Relaxed structures: P-62m Pd2Si(10-10) on Fm-3m TiN(100)

2 cells of Pd2Si(10-10) on 5 of TiN(100), with [0001] along [01-3]; the film is strained by +3.5% and −4.2% in the plane and +0.8% along its normal. The learned potential PET-MAD placed the film on the substrate, for up to three pairs of terminations. DFT then relaxed up to 6 Å on each side of the interface, with the rest of the substrate held and the rest of the film rigid, and the same atoms of each slab alone.

The strained slab of P-62m Pd2Si(10-10) alone (36 Pd and 18 Si atoms), relaxed in r2SCAN+rVV10:
54
Lattice="2.9929 5.9858 0 -5.9858 2.9929 0 0 0 28.8" pbc="T T F"
Pd -2.086 1.474 6.766
Pd -0.672 4.304 6.766
Si -0.139 0.084 7.15
Si 1.609 3.581 7.15
Pd -1.919 6.901 7.238
Pd -3.43 3.914 7.507
Pd -0.002 2.201 8.381
Pd 0.95 5.466 8.719
Si -3.001 1.844 8.862
Si -1.516 4.814 8.862
Pd -5.218 2.73 9.365
Pd -3.555 6.056 9.365
Si 0.842 1.779 10.721
Pd -2.911 3.655 10.716
Pd -1.526 1.258 10.752
Pd -0.162 3.986 10.752
Si 2.122 4.88 10.879
Pd -1.254 6.568 10.896
Pd -5.159 2.908 12.289
Pd -3.662 5.901 12.289
Si -2.979 1.818 12.666
Si -1.482 4.811 12.666
Pd -0.385 2.393 13.001
Pd 1.112 5.386 13.001
Pd -3.381 3.89 14.212
Pd -1.884 6.883 14.212
Si 0.014 0.32 14.548
Si 1.511 3.313 14.548
Pd -2.167 1.413 14.923
Pd -0.671 4.406 14.923
Pd 0.133 2.123 16.427
Pd -4.579 2.615 16.43
Si -2.234 3.316 16.429
Pd 1.629 5.116 16.427
Pd -3.082 5.608 16.43
Si -0.737 6.309 16.429
Pd -2.168 1.408 17.93
Pd -0.672 4.401 17.93
Si 0.025 0.315 18.279
Si 1.522 3.308 18.279
Pd -3.361 3.875 18.625
Pd -1.865 6.868 18.625
Pd -0.333 2.36 19.787
Pd 1.163 5.353 19.787
Si -2.909 1.78 20.205
Si -1.413 4.773 20.205
Pd -5.143 2.896 20.526
Pd -3.646 5.889 20.526
Pd -2.787 3.588 21.774
Pd -1.29 6.581 21.774
Pd -1.418 1.035 22.043
Si 0.862 1.765 22.014
Pd 0.079 4.028 22.043
Si 2.358 4.758 22.014

The interface (30 N, 36 Pd, 18 Si and 30 Ti atoms), relaxed in r2SCAN+rVV10:
114
Lattice="2.9929 5.9858 0 -5.9858 2.9929 0 0 0 43.2" pbc="T T F"
N -5.984 2.993 7.476
N -2.991 2.993 7.476
N 0.001 2.993 7.476
N -2.991 5.985 7.476
N 0.001 5.985 7.476
Ti -1.496 1.494 7.658
Ti -4.489 4.487 7.658
Ti -1.496 4.487 7.658
Ti 1.497 4.487 7.658
Ti -1.496 7.48 7.658
N -1.497 1.495 9.639
N -4.49 4.488 9.639
N -1.497 4.488 9.639
N 1.496 4.488 9.639
N -1.497 7.481 9.639
Ti -2.995 2.991 9.659
Ti -0.002 2.991 9.659
Ti -2.995 5.984 9.659
Ti -0.002 5.984 9.659
Ti 2.991 5.984 9.659
Ti -1.499 1.496 11.739
Ti -4.492 4.489 11.739
Ti -1.499 4.489 11.739
Ti 1.494 4.489 11.739
Ti -1.499 7.482 11.739
N -2.993 2.992 11.769
N 0 2.992 11.769
N -2.993 5.984 11.769
N 0 5.985 11.769
N 2.992 5.984 11.769
N -1.497 1.503 13.843
N -1.498 4.492 13.847
N -1.498 7.49 13.842
Ti -2.993 3 13.878
Ti 0.004 3.004 13.877
N -4.489 4.494 13.853
N 1.496 4.493 13.852
Ti -2.992 5.989 13.88
Ti -0.009 5.991 13.882
Ti 2.989 5.984 13.88
N 0.002 0.007 16.002
Ti -1.496 1.512 15.964
N -2.997 3.005 16.015
N -0.001 3.003 15.995
Ti -4.502 4.502 15.965
Ti -1.486 4.482 15.965
Ti 1.489 4.503 15.957
N -2.991 5.992 16.007
N 0.002 6 16.019
Ti -1.486 7.49 15.957
N -1.496 1.524 18.005
Ti -2.946 5.973 18.038
Ti 2.978 5.978 18.037
Ti -2.991 3.001 18.082
Ti 0.012 3.018 18.078
N -4.487 4.501 18.07
N -1.499 4.526 18.089
N 1.512 4.494 18.084
Ti -0.01 6.028 18.069
N -1.495 7.487 18.061
Pd -5.096 4.282 20.269
Pd 2.005 4.41 20.283
Si -1.483 0.834 20.686
Pd -3.621 1.87 20.759
Si -0.248 3.391 20.779
Pd -2.353 4.563 20.803
Si -2.337 6.628 22.099
Pd -0.011 5.454 22.151
Pd 1.334 2.91 22.52
Si -3.794 3.607 22.473
Pd 2.839 5.925 22.473
Pd -1.485 2.454 22.69
Pd -2.224 4.864 23.847
Pd -0.859 7.59 23.831
Si -0.071 3.752 24.321
Si 1.322 6.518 24.303
Pd -3.494 7.221 24.648
Pd -4.82 4.123 24.712
Pd -2.003 2.721 25.815
Pd -0.506 5.714 25.815
Si -3.097 5.136 26.151
Si -1.601 8.129 26.151
Pd 0.707 3.237 26.526
Pd 2.203 6.23 26.526
Si -0.856 2.147 28.032
Pd -4.476 3.947 28.03
Pd -1.705 4.438 28.033
Si 0.64 5.14 28.032
Pd -2.979 6.94 28.03
Pd -0.208 7.431 28.033
Pd 0.708 3.235 29.537
Pd 2.204 6.228 29.537
Si -3.098 5.138 29.914
Si -1.601 8.131 29.914
Pd -2 2.72 30.249
Pd -0.503 5.713 30.249
Pd -4.929 4.182 31.375
Pd -3.433 7.175 31.375
Si -0.116 3.654 31.759
Si 1.381 6.646 31.759
Pd -2.284 4.732 32.177
Pd -0.787 7.725 32.177
Pd 1.336 2.921 33.532
Pd 2.832 5.914 33.532
Pd -1.505 2.473 33.666
Pd -0.009 5.466 33.666
Si -3.817 3.628 33.754
Si -2.32 6.621 33.754
Pd -2.291 4.737 35.237
Pd -0.795 7.729 35.237
Si -0.108 3.644 35.41
Si 1.389 6.637 35.41
Pd 0.664 1.386 35.716
Pd 2.161 4.379 35.716

The strained slab of P-62m Pd2Si(10-10) alone (36 Pd and 18 Si atoms), relaxed in r2SCAN+rVV10:
54
Lattice="2.9929 5.9858 0 -5.9858 2.9929 0 0 0 28.8" pbc="T T F"
Pd -5.238 4.385 6.735
Pd 2.019 4.497 6.752
Si -1.54 0.856 7.056
Si -0.197 3.543 7.056
Pd -3.716 1.905 7.23
Pd -2.341 4.655 7.23
Si -2.353 6.683 8.531
Pd 0.003 5.505 8.576
Si -3.816 3.674 8.818
Pd 1.322 2.961 8.915
Pd 2.83 5.976 8.914
Pd -1.492 2.512 9.015
Pd -2.224 4.884 10.237
Pd -0.836 7.66 10.237
Si -0.075 3.774 10.689
Si 1.342 6.607 10.688
Pd -4.822 4.176 11.098
Pd -3.476 7.245 11.05
Pd -1.999 2.766 12.197
Pd -0.502 5.759 12.197
Si -3.093 5.181 12.533
Si -1.597 8.174 12.533
Pd 0.711 3.282 12.908
Pd 2.208 6.275 12.908
Si -0.852 2.191 14.413
Pd -4.471 3.991 14.412
Pd -1.701 4.483 14.415
Si 0.644 5.184 14.413
Pd -2.975 6.984 14.412
Pd -0.204 7.476 14.415
Pd 0.712 3.28 15.918
Pd 2.209 6.273 15.918
Si -3.093 5.183 16.296
Si -1.597 8.176 16.296
Pd -1.996 2.765 16.631
Pd -0.499 5.758 16.631
Pd -4.925 4.227 17.757
Pd -3.429 7.22 17.757
Si -0.112 3.698 18.141
Si 1.385 6.691 18.141
Pd -2.279 4.777 18.558
Pd -0.783 7.769 18.558
Pd 1.34 2.966 19.914
Pd 2.837 5.959 19.914
Pd -1.501 2.517 20.047
Pd -0.004 5.51 20.047
Si -3.812 3.673 20.136
Si -2.316 6.666 20.136
Pd -2.287 4.781 21.619
Pd -0.791 7.774 21.619
Si -0.104 3.689 21.792
Si 1.393 6.682 21.792
Pd 0.669 1.431 22.098
Pd 2.165 4.424 22.098

The interface (30 N, 36 Pd, 18 Si and 30 Ti atoms), relaxed in r2SCAN+rVV10:
114
Lattice="2.9929 5.9858 0 -5.9858 2.9929 0 0 0 43.2" pbc="T T F"
N -5.984 2.993 7.522
N -2.991 2.993 7.522
N 0.001 2.993 7.522
N -2.991 5.985 7.522
N 0.001 5.985 7.522
Ti -1.496 1.494 7.704
Ti -4.489 4.487 7.704
Ti -1.496 4.487 7.704
Ti 1.497 4.487 7.704
Ti -1.496 7.48 7.704
N -1.497 1.495 9.685
Ti -2.995 2.991 9.705
Ti -0.002 2.991 9.705
N -4.49 4.488 9.685
N -1.497 4.488 9.685
N 1.496 4.488 9.685
Ti -2.995 5.984 9.705
Ti -0.002 5.984 9.705
Ti 2.991 5.984 9.705
N -1.497 7.481 9.685
Ti -1.499 1.496 11.785
N -2.993 2.992 11.815
N 0 2.992 11.815
Ti -4.492 4.489 11.785
Ti -1.499 4.489 11.785
Ti 1.494 4.489 11.785
N -2.993 5.984 11.815
N 0 5.985 11.815
N 2.992 5.984 11.815
Ti -1.499 7.482 11.785
Ti -0.007 0.005 13.93
N -1.502 1.492 13.891
Ti -2.982 2.991 13.934
Ti -0.001 2.995 13.913
N -4.495 4.485 13.891
N -1.499 4.489 13.888
N 1.497 4.486 13.89
Ti -3.001 5.977 13.927
Ti -0.009 5.975 13.933
N -1.499 7.481 13.919
Ti -1.506 1.495 15.993
N -0.006 2.989 16.038
Ti -4.501 4.464 15.987
Ti -1.526 4.494 16.005
Ti 1.511 4.475 15.988
N -2.992 5.984 16.026
N -0.004 5.979 16.044
N 2.981 5.98 16.049
N -2.998 2.984 16.057
Ti -1.494 7.496 16.06
Ti -0.088 0.06 18.086
N -1.522 1.493 18.116
Ti -2.885 3.03 18.102
Ti -0.003 3.007 18.093
N -4.524 4.48 18.091
N -1.472 4.49 18.124
N 1.504 4.468 18.116
Ti -3.07 5.925 18.063
Ti -0.011 5.874 18.069
N -1.477 7.499 18.257
Si -1.472 7.848 20.084
Pd -5.125 4.405 20.369
Pd 1.034 6.876 20.413
Pd -3.803 7.306 20.403
Si -2.779 5.092 20.661
Pd -0.536 3.905 20.826
Pd -3.009 3.035 21.73
Pd -1.268 6.354 21.91
Si -0.681 2.025 22.251
Si 0.87 5.246 22.269
Pd -2.661 8.701 22.57
Pd -3.887 5.578 22.751
Pd -1.191 4.193 23.749
Pd 0.422 7.244 23.852
Si -3.732 3.536 24.116
Si -2.189 6.695 24.174
Pd 0.108 1.748 24.508
Pd 1.552 4.72 24.501
Pd -2.325 2.946 26.016
Si 0.02 3.647 26.015
Pd -3.6 5.447 26.013
Pd -0.829 5.939 26.016
Si 1.516 6.64 26.015
Pd -2.103 8.44 26.013
Pd 0.088 1.743 27.52
Pd 1.584 4.736 27.52
Si -3.718 3.646 27.897
Si -2.221 6.639 27.897
Pd -1.124 4.221 28.232
Pd 0.372 7.214 28.232
Pd -4.12 5.718 29.443
Pd -2.623 8.711 29.443
Si -0.725 2.148 29.779
Si 0.772 5.141 29.779
Pd -2.906 3.241 30.154
Pd -1.41 6.234 30.154
Pd -0.591 3.954 31.625
Si -2.997 5.159 31.615
Pd 0.906 6.947 31.625
Si -1.5 8.152 31.615
Pd 0.645 1.468 31.679
Pd 2.141 4.46 31.679
Pd -2.883 3.229 33.068
Pd -1.387 6.222 33.068
Si -0.733 2.163 33.588
Si 0.763 5.156 33.588
Pd -4.045 5.682 33.855
Pd -2.548 8.675 33.855
Pd -1.251 4.279 35.073
Pd 0.246 7.272 35.073
Si -3.726 3.658 35.293
Si -2.229 6.651 35.293
Pd 0.109 1.734 35.696
Pd 1.605 4.727 35.696

The strained slab of P-62m Pd2Si(10-10) alone (36 Pd and 18 Si atoms), relaxed in r2SCAN+rVV10:
54
Lattice="2.9929 5.9858 0 -5.9858 2.9929 0 0 0 28.8" pbc="T T F"
Pd -5.14 4.305 6.757
Si -2.866 5.069 6.801
Pd -3.62 7.345 6.756
Si -1.335 8.043 6.826
Pd -0.513 3.891 7.047
Pd 0.974 6.888 7.063
Pd -2.872 3.221 8.288
Pd -1.391 6.18 8.291
Si -0.629 2.083 8.606
Si 0.864 5.068 8.606
Pd -4.071 5.67 8.989
Pd -2.512 8.632 9.042
Pd -1.092 4.179 10.185
Pd 0.421 7.166 10.169
Si -3.697 3.632 10.533
Si -2.219 6.592 10.534
Pd 0.097 1.719 10.884
Pd 1.589 4.707 10.884
Pd -2.322 2.924 12.385
Si 0.024 3.626 12.383
Pd -3.596 5.426 12.382
Pd -0.825 5.917 12.385
Si 1.52 6.619 12.383
Pd -2.099 8.419 12.382
Pd 0.091 1.721 13.888
Pd 1.588 4.714 13.888
Si -3.714 3.625 14.265
Si -2.218 6.617 14.265
Pd -1.12 4.2 14.601
Pd 0.376 7.193 14.601
Pd -4.116 5.697 15.812
Pd -2.62 8.69 15.812
Si -0.721 2.126 16.148
Si 0.775 5.119 16.148
Pd -2.903 3.22 16.522
Pd -1.406 6.213 16.522
Pd 0.649 1.446 18.048
Pd -0.587 3.932 17.993
Pd 2.145 4.439 18.048
Si -2.993 5.137 17.983
Pd 0.909 6.925 17.993
Si -1.497 8.13 17.983
Pd -2.879 3.207 19.436
Pd -1.383 6.2 19.436
Si -0.73 2.142 19.957
Si 0.767 5.134 19.957
Pd -4.041 5.66 20.224
Pd -2.544 8.653 20.224
Pd -1.247 4.258 21.442
Pd 0.249 7.251 21.442
Si -3.722 3.636 21.662
Si -2.225 6.629 21.662
Pd 0.112 1.713 22.065
Pd 1.609 4.706 22.065
